Relaxed structures: amorphous Si74Al26 oxynitride with 14% N

A learned potential made each cell by melting and quenching, and DFT then relaxed it at 0 K.

A cell of the glass, with its volume free (Al9N9O54Si27), relaxed in r2SCAN+rVV10:
99
Lattice="11.3936 0 0 0 11.3936 0 0 0 11.3936" pbc="T T T"
Al 10.144 6.65 0.033
Si 9.945 0.416 0.146
O 6.276 2.47 0.104
O 3.552 5.649 0.248
O 8.766 1.516 0.307
O 5.786 9.766 0.256
Al 1.292 1.919 0.379
Si 7.867 2.83 0.436
O 11.169 8.034 0.387
O 1.018 3.688 0.699
O 8.641 7.183 0.797
O 10.234 5.102 0.89
Si 4.572 8.895 0.917
O 9.761 10.395 0.871
O 11.227 1.126 0.968
Si 3.718 0.333 1.255
Si 10.796 9.187 1.421
O 2.158 0.808 1.568
Si 4.382 5.873 1.737
O 5.231 4.528 1.802
Si 11.334 4.47 1.783
N 5.013 7.493 1.777
O 4.62 1.437 1.899
O 3.933 10.18 1.942
Al 5.669 2.831 1.957
O 7.667 3.11 2.046
O 0.703 9.936 1.989
Si 8.678 7.657 2.33
Al 0.649 0.181 2.361
O 0.877 5.6 2.408
O 7.337 8.496 2.707
O 9.957 8.58 2.667
O 10.954 3.377 2.886
O 3.326 5.878 2.944
Si 5.956 7.871 3.238
O 8.778 6.462 3.445
Si 1.867 5.996 3.604
O 0.037 0.941 3.742
N 6.038 2.458 3.81
Si 7.671 2.898 3.754
Al 4.074 10.194 3.912
O 6.235 6.487 4.049
Si 10.736 2.33 4.133
O 1.41 7.436 4.102
O 5.196 8.944 4.106
O 9.082 2.155 4.206
O 7.8 4.325 4.423
O 4.429 0.351 4.476
O 3.141 2.641 4.542
Si 7.695 5.904 4.495
O 2.529 9.758 4.451
Si 4.687 1.902 4.663
O 1.838 4.945 4.816
Si 1.963 8.483 5.204
Si 1.969 3.445 5.374
N 0.282 2.925 5.527
O 7.968 6.206 6.055
O 3.064 7.598 6.089
O 4.943 2.18 6.305
O 0.833 8.949 6.257
O 9.492 4.069 6.79
Si 10.808 3.156 7.048
N 2.69 3.664 7.02
Si 8.916 5.548 7.188
O 10.177 6.527 7.313
Si 3.976 2.667 7.441
Si 2.762 7.374 7.673
O 10.499 1.782 7.764
Si 0.941 9.464 7.809
N 1.422 6.311 7.914
O 0.843 11.031 7.919
Si 1.761 4.676 8.146
O 0.361 3.907 8.191
N 2.431 8.911 8.399
Si 11.22 6.919 8.483
O 8.069 5.463 8.571
O 11.234 8.544 8.584
Al 0.016 0.794 8.827
O 6.907 3.075 8.782
N 4.046 7.072 8.781
N 4.246 2.065 8.948
O 4.908 9.717 9.178
Si 3.728 8.637 9.435
Si 7.25 4.468 9.53
O 2.705 4.621 9.543
Al 6.032 1.953 9.73
O 6.489 0.305 9.835
O 10.755 6.23 9.845
Al 4.274 5.73 9.905
O 10.361 0.259 10.037
O 1.507 1.399 9.973
O 5.833 5.087 10.021
Si 3.189 1.494 10.118
Si 5.387 10.699 10.361
O 8.185 4.068 10.846
N 3.939 0.191 10.938
O 3.545 8.548 11.093
O 3.044 2.639 11.324
Al 2.471 4.298 11.276

A cell of the glass, with its volume free (Al9N9O54Si27), relaxed in r2SCAN+rVV10:
99
Lattice="11.2216 0 0 0 11.2216 0 0 0 11.2216" pbc="T T T"
O 1.623 2.956 0.095
O 9.653 7.43 0.199
N 1.848 9.418 0.216
Al 5.048 3.651 0.273
Si 0.152 3.509 0.575
N 0.159 5.226 0.606
O 5.332 1.807 0.667
O 7.957 2.44 0.767
O 7.78 9.095 0.966
Al 6.139 9.907 1.097
Al 8.911 10.685 1.308
O 10.687 9.928 1.425
O 7.065 0.135 1.542
Si 3.965 5.637 1.469
Si 6.783 1.709 1.588
Si 0.893 9.124 1.584
O 4.612 7.096 1.668
N 4.97 4.368 1.924
O 0.707 7.543 1.883
O 2.464 5.61 2.029
Si 0.879 5.965 1.974
O 0.007 2.971 2.097
O 5.598 9.318 2.591
O 9.352 0.206 2.836
O 6.445 2.431 2.976
Si 4.864 8 3.021
Al 10.935 10.88 3.108
N 1.218 9.787 3.188
O 0.161 5.314 3.287
Si 5.662 3.82 3.376
Si 0.275 3.708 3.521
O 3.42 8.378 3.573
O 1.8 3.446 3.96
O 6.754 4.846 4.029
O 5.594 7.153 4.162
Si 2.067 8.788 4.263
O 4.456 3.589 4.436
O 0.37 0.761 4.453
O 3.168 1.315 4.546
O 10.363 3.099 4.515
Si 3.057 2.9 4.847
O 1.511 7.41 4.872
Si 6.464 6.115 5.025
Al 1.995 0.217 5.081
Si 10.525 1.727 5.351
O 10.251 7.341 5.447
O 7.716 6.928 5.641
O 2.282 9.749 5.602
O 9.253 0.8 5.683
Si 0.484 7.02 6.041
O 8.666 9.375 6.075
O 5.538 5.494 6.205
Si 8.93 7.767 6.319
N 2.609 3.206 6.489
O 0.8 5.554 6.567
O 11.054 10.36 6.617
Si 9.476 10.685 6.618
O 0.06 2.142 6.721
O 2.023 0.507 6.926
Si 1.603 2.051 7.223
Al 1.422 9.934 7.269
Al 2.051 4.709 7.354
O 0.785 8.093 7.356
Si 6.038 4.875 7.622
O 5.999 3.224 7.693
O 7.558 5.238 7.841
N 9.383 7.443 7.948
O 8.983 11.108 8.099
Si 10.837 8.012 8.622
O 5.107 5.646 8.697
O 1.59 2.54 8.764
O 2.578 5.414 8.791
Al 8.352 6.193 8.982
O 2.268 9.854 8.952
Si 6.572 2.586 9.085
O 8.169 2.391 9.311
O 5.874 1.127 9.392
N 10.87 9.605 9.366
Si 9.33 10.463 9.542
Si 3.835 6.028 9.576
O 0.284 6.999 9.7
O 8.321 9.232 9.779
O 9.53 5.278 9.867
O 3.765 7.558 9.996
Si 1.075 10.154 10.117
Si 1.893 1.84 10.195
O 6.081 3.654 10.183
O 0.947 0.546 10.313
O 3.448 1.427 10.275
O 7.355 6.953 10.271
Al 3.443 9.179 10.466
Si 4.873 0.705 10.596
Si 8.912 1.974 10.707
Si 10.505 6.186 10.725
N 9.164 0.303 10.846
O 10.288 2.821 10.845
Si 8.234 8.101 10.943
N 4.849 10.302 11.024
O 3.958 5.16 11.051

A cell of the glass, with its volume free (Al10N8O55Si26), relaxed in r2SCAN+rVV10:
99
Lattice="11.0818 0 0 0 11.0818 0 0 0 11.0818" pbc="T T T"
Si 9.411 8.165 0.031
N 5.543 9.01 0.111
O 10.016 2.082 0.155
Si 10.864 0.713 0.375
N 7.753 3.94 0.583
Si 2.831 1.351 0.713
O 1.336 0.776 0.812
O 8.211 8.918 0.86
O 4.035 0.135 1.041
Si 1.175 7.483 0.973
N 10.82 8.429 0.988
Si 9.227 3.067 1.167
Si 6.661 8.483 1.313
N 6.938 6.77 1.475
O 0.788 6.07 1.634
O 10.101 11.022 1.585
O 10.452 3.915 1.819
O 3.017 2.354 1.945
O 2.368 8.21 1.851
Si 6.995 3.47 2.152
Si 10.55 9.606 2.215
O 5.493 2.963 2.294
N 8.293 2.382 2.415
Si 10.832 5.282 2.567
O 9.426 6.095 2.732
Si 7.781 6.156 2.818
Al 4.657 10.489 2.815
N 6.062 9.165 2.864
O 0.854 9.902 3.028
Si 4.172 2.421 3.097
O 7.1 4.74 3.137
Si 2.001 8.808 3.31
O 9.463 9.068 3.291
O 4.577 0.932 3.6
O 8.276 0.205 3.906
Si 8.622 1.764 3.945
O 0.635 5.074 3.953
O 3.348 9.617 3.981
O 3.495 3.402 4.178
O 7.577 7.082 4.196
O 1.594 7.701 4.331
Si 6.616 8.463 4.351
O 10.15 1.96 4.472
Si 8.935 9.98 4.524
Al 1.992 4.03 4.739
O 7.611 2.473 4.988
O 8.694 4.905 5.217
Al 0.912 6.43 5.252
O 7.705 9.251 5.278
O 5.497 8.026 5.414
O 10.159 10.185 5.49
Al 8.851 6.508 5.745
Si 3.128 9.703 5.724
O 1.001 3.127 5.773
O 2.337 5.416 5.817
O 1.668 10.307 5.817
O 10.486 6.94 5.884
Si 10.715 2.361 5.976
Si 8.122 3.628 6.014
O 3.246 8.223 6.398
Si 0.238 10.609 6.496
O 4.233 10.604 6.471
O 0.054 1.067 6.843
O 9.473 3.053 6.764
Si 4.761 7.77 6.841
O 6.857 4.061 6.881
O 4.946 6.15 7.207
Al 3.27 5.176 7.311
O 7.964 6.664 7.344
O 6.362 0.228 7.773
Al 6.59 5.472 7.773
O 0.053 9.787 7.846
Si 5.005 10.453 7.927
O 3.671 3.735 8.204
N 5.262 8.724 8.163
O 2.42 6.23 8.357
O 8.789 11.05 8.498
Si 7.412 0.712 8.946
Al 8.457 7.342 8.92
O 7.694 2.28 8.985
Si 10.036 10.152 8.981
O 4.237 10.859 9.278
O 6.988 4.99 9.421
N 9.468 8.681 9.508
O 6.872 7.309 9.713
Si 3.717 3.437 9.811
Si 5.421 8.062 9.788
Si 2.852 6.245 9.89
Al 6.879 3.337 10.034
O 4.343 6.886 10.027
O 10.849 10.946 10.116
O 5.207 3.19 10.349
O 6.741 0.354 10.393
O 2.94 2.093 10.367
O 2.983 4.744 10.516
O 9.051 6.568 10.626
O 1.769 7.197 10.612
Al 5.173 10.757 10.751
Al 7.434 5.838 10.987

A cell of the glass, with its volume free (Al9N9O54Si27), relaxed in r2SCAN+rVV10:
99
Lattice="11.0116 0 0 0 11.0116 0 0 0 11.0116" pbc="T T T"
Si 4.589 10.392 0.045
Si 4.849 4.581 0.095
Si 10.695 4.282 0.216
O 1.306 4.784 0.169
N 9.546 5.554 0.177
Si 3.09 7.4 0.44
N 3.987 8.809 0.497
O 6.399 5.153 0.636
O 9.601 10.209 0.892
Si 9.145 6.974 1.022
N 4.027 3.978 1.409
O 4.861 10.746 1.64
O 10.485 3.62 1.673
Al 2.43 4.912 1.7
N 2.862 6.673 1.904
O 10.102 7.938 1.963
O 7.968 6.584 2.08
Si 4.596 9.169 2.058
Si 7.014 5.314 2.249
Si 9.64 9.447 2.334
O 5.878 8.38 2.541
O 7.814 3.947 2.598
Si 4.374 3.099 2.824
O 3.207 1.998 2.919
O 5.83 2.41 2.967
O 1.483 4.393 3.045
Si 10.892 4.298 3.086
O 8.26 9.743 3.245
O 5.917 5.639 3.338
O 3.452 9.093 3.266
O 0.752 1.318 3.478
O 10.335 5.769 3.48
O 8.174 1.369 3.641
Si 7.31 2.715 3.592
Al 2.762 7.383 3.555
O 10.566 10.022 3.62
Al 6.77 8.963 3.881
Si 2.248 1.59 4.127
O 4.119 4.039 4.141
O 10.237 3.391 4.259
N 1.183 7.7 4.339
Al 8.998 0.072 4.437
Si 4.845 5.429 4.567
Al 3.899 10.097 4.649
Si 0.091 2.154 4.746
O 3.884 6.682 4.662
O 5.625 10.153 4.706
Si 10.931 6.594 4.76
O 2.97 0.428 4.909
Si 0.23 8.986 4.859
O 7.216 3.331 5.088
N 9.918 7.9 5.221
O 1.572 2.521 5.346
O 10.083 1.148 5.503
N 7.025 8.217 5.512
O 0.332 5.515 5.912
O 5.61 5.216 5.97
Si 8.568 8.425 6.104
N 0.813 10 6.102
O 8.963 10.123 6.082
O 3.714 9.271 6.244
Si 6.902 4.315 6.331
Al 5.745 9.274 6.32
O 8.153 5.324 6.599
Al 10.425 0.001 6.833
Si 2.263 9.728 7.007
Si 0.33 4.976 7.439
O 0.105 3.353 7.528
O 6.579 3.411 7.62
O 8.672 7.814 7.604
O 6.284 10.055 7.723
O 2.678 0.04 7.863
Si 8.603 6.214 7.902
O 1.801 8.604 8.086
O 1.692 5.271 8.241
O 10.121 5.714 8.235
O 10.525 0.938 8.279
Si 0.169 2.328 8.804
O 6.509 1.281 9.07
Si 6.533 2.887 9.143
O 7.557 5.974 9.084
Si 6.801 10.708 9.088
Si 2.402 0.473 9.405
O 1.655 1.905 9.38
O 8.347 10.328 9.473
Si 1.168 8.78 9.587
O 10.557 8.926 9.635
Al 2.062 5.743 9.813
O 5.21 3.595 9.875
O 7.788 3.341 10.025
O 10.544 3.178 10.053
O 1.612 10.26 10.128
O 3.776 0.531 10.273
O 5.967 10.088 10.318
Al 7.931 4.995 10.43
N 1.785 7.449 10.397
O 3.812 5.828 10.53
Si 9.246 9.418 10.461
O 8.503 8.057 10.975

A cell of the glass, with its volume free (Al9N9O54Si27), relaxed in r2SCAN+rVV10:
99
Lattice="10.987 0 0 0 10.987 0 0 0 10.987" pbc="T T T"
O 6.112 4.653 0.003
O 0.646 6.439 0.044
O 3.348 5.741 0.09
O 2.603 8.177 0.409
O 1.093 2.385 0.481
Al 4.409 4.427 0.492
Si 8.945 8.53 0.584
Al 7.569 0.135 0.683
Si 2.148 6.618 0.67
Al 7.613 5.665 0.906
O 10.221 9.444 0.908
O 6.373 6.915 0.994
O 9.095 6.929 0.962
Si 6.03 8.468 1.042
N 7.504 9.291 0.951
O 8.995 0.968 1.336
O 8.237 4.3 1.764
Al 10.288 10.873 1.841
Si 0.952 2.498 2.08
O 6.71 0.475 2.247
O 4.676 4.032 2.174
O 2.314 6.395 2.324
O 5.015 8.599 2.297
O 10.748 3.57 2.408
O 2.383 2.914 2.723
N 0.548 0.921 2.777
O 2.802 10.13 2.797
O 4.551 1.355 2.914
Al 8.259 1.004 2.984
Si 3.973 2.867 2.984
Si 9.228 3.891 2.957
O 9.183 10.483 3.324
Si 4.01 9.211 3.367
O 0.387 9.304 3.413
Si 1.442 10.595 3.538
Si 5.734 0.492 3.58
O 9.088 7.854 3.66
Si 2.808 6.47 3.841
N 8.785 2.507 3.868
O 9.106 5.179 3.947
Si 9.871 9.201 4.073
O 3.29 7.988 4.159
O 5.022 10.177 4.231
O 7.023 0.849 4.595
O 4.366 3.056 4.561
O 4.285 5.769 4.6
Si 8.732 6.578 4.606
O 1.704 5.659 4.685
Al 0.189 1.486 4.914
O 0.845 3.061 4.943
O 7.093 6.741 4.974
N 1.465 0.119 5.121
Si 8.264 1.826 5.343
Si 4.291 4.272 5.556
Si 1.392 4.365 5.679
Si 5.65 6.382 5.651
O 9.824 9.36 5.657
O 9.802 6.658 5.828
N 9.639 1.019 5.934
N 5.759 4.761 6.243
O 2.909 4.143 6.348
O 7.385 2.594 6.424
O 2.29 8.769 6.54
Si 1.797 10.328 6.586
N 4.857 7.431 6.715
Si 9.913 10.545 6.787
O 0.395 4.705 6.865
Si 7.067 4.016 7.069
O 8.413 4.911 7.089
Si 9.38 6.192 7.312
O 2.961 0.102 7.363
Si 3.182 7.707 7.394
O 0.407 10.454 7.441
O 8.372 7.415 7.668
O 2.261 6.466 7.753
O 8.892 10.102 7.951
Al 1.085 5.346 8.336
Si 5.5 7.757 8.333
Si 8.236 8.752 8.548
O 6.686 3.791 8.613
O 10.421 6.154 8.613
N 6.583 9.009 8.662
Si 3.133 0.503 8.918
O 6.055 6.332 8.901
N 3.928 8.234 8.853
O 4.706 0.635 9.087
O 2.138 1.734 9.137
O 1.385 4.18 9.531
Al 5.941 10.527 9.475
Si 6.776 5.063 9.586
O 9.114 8.248 9.903
O 2.656 10.319 9.979
O 7.183 0.496 10.102
O 8.284 5.486 10.138
Si 2.067 2.92 10.239
Si 3.469 8.967 10.308
Al 9.959 6.449 10.36
O 3.559 3.09 10.801
O 5.039 9.32 10.897

A cell of the glass, with its volume free (Al11N9O57Si27), relaxed in r2SCAN+rVV10:
104
Lattice="10.895 0 0 0 10.895 0 0 0 10.895" pbc="T T T"
O 9.768 0.699 0.042
O 5.093 3.235 0.057
N 10.708 3.386 0.073
Si 3.923 2.096 0.152
O 4.861 6.958 0.35
Si 1.478 3.772 0.542
Si 7.181 9.589 0.726
Si 9.691 4.624 0.82
Si 1.212 9.554 1.115
Si 6.168 7.437 1.203
O 0.544 8.064 1.253
O 3.952 1.154 1.445
O 8.619 9.829 1.367
Si 9.627 0.168 1.564
O 10.786 5.527 1.634
O 8.542 4.012 1.719
O 2.752 9.596 1.737
N 6.158 8.994 1.96
O 1.805 3.609 2.111
N 0.259 10.556 2.145
Si 0.397 6.884 2.347
O 8.973 1.301 2.408
O 6.37 6.373 2.414
O 6.39 2.125 2.493
Si 3.464 10.855 2.466
Al 8.028 2.682 2.675
O 1.806 6.814 3.104
O 2.241 0.716 3.26
Al 1.996 2.509 3.409
N 4.86 10.764 3.469
Si 5.422 1.526 3.584
O 10.237 7.066 3.632
Si 6.053 9.496 3.578
O 0.259 1.922 3.744
O 4.048 2.531 3.744
Si 0.488 0.256 3.807
O 4.124 6.53 3.878
Si 5.728 6.549 3.929
O 7.336 10.274 4.26
Si 2.743 7.177 4.375
O 6.001 8.1 4.44
O 9.919 10.52 4.376
N 8.432 3.016 4.461
O 10.84 4.599 4.57
Al 10.248 2.98 4.793
O 6.258 5.34 4.826
Si 10.195 6.001 4.846
O 2.686 8.733 4.851
O 5.962 1.816 5.094
O 2.12 2.763 5.204
Si 8.641 10.099 5.219
O 1.165 0.097 5.377
Si 3.775 2.579 5.375
Al 7.61 4.443 5.367
O 8.67 5.892 5.501
Al 7.558 1.88 5.691
O 2.234 6.277 5.654
O 8.761 8.728 6.007
O 3.781 1.156 6.124
O 4.247 3.912 6.173
O 10.683 6.683 6.327
Al 2.006 9.655 6.255
O 8.363 0.415 6.426
O 10.643 2.458 6.511
Al 1.517 1.594 6.583
O 7.738 3.268 6.814
Al 8.936 7.213 6.776
Si 1.367 6.776 6.919
O 1.516 8.31 7.256
Al 9.325 3.044 7.605
Si 3.916 3.667 7.744
N 2.134 10.88 7.729
O 2.704 2.581 7.828
Al 3.778 0.865 7.888
O 1.557 5.728 8.138
O 5.264 10.767 8.116
Al 8.853 10.832 8.196
O 5.287 2.912 8.335
O 10.453 10.223 8.325
O 9.42 4.559 8.363
N 8.176 6.902 8.361
O 7.755 9.578 8.68
O 9.136 1.776 8.84
O 5.64 7.76 8.757
N 4.014 4.873 8.944
Si 0.963 10.707 8.978
Si 7.234 8.102 9.116
Si 8.363 5.438 9.203
O 0.742 1.421 9.339
Si 2.608 5.753 9.4
O 6.876 4.748 9.524
O 3.024 7.312 9.519
Si 5.442 4.03 9.564
Si 5.232 10.654 9.712
O 4.127 1.019 9.834
Si 4.486 7.843 9.912
Si 10.322 1.939 10.103
O 4.38 9.407 10.292
O 1.266 9.964 10.427
O 2.49 2.708 10.748
O 1.912 5.197 10.746
O 9.029 5.644 10.655
O 6.519 10.818 10.716
N 7.222 8.053 10.84
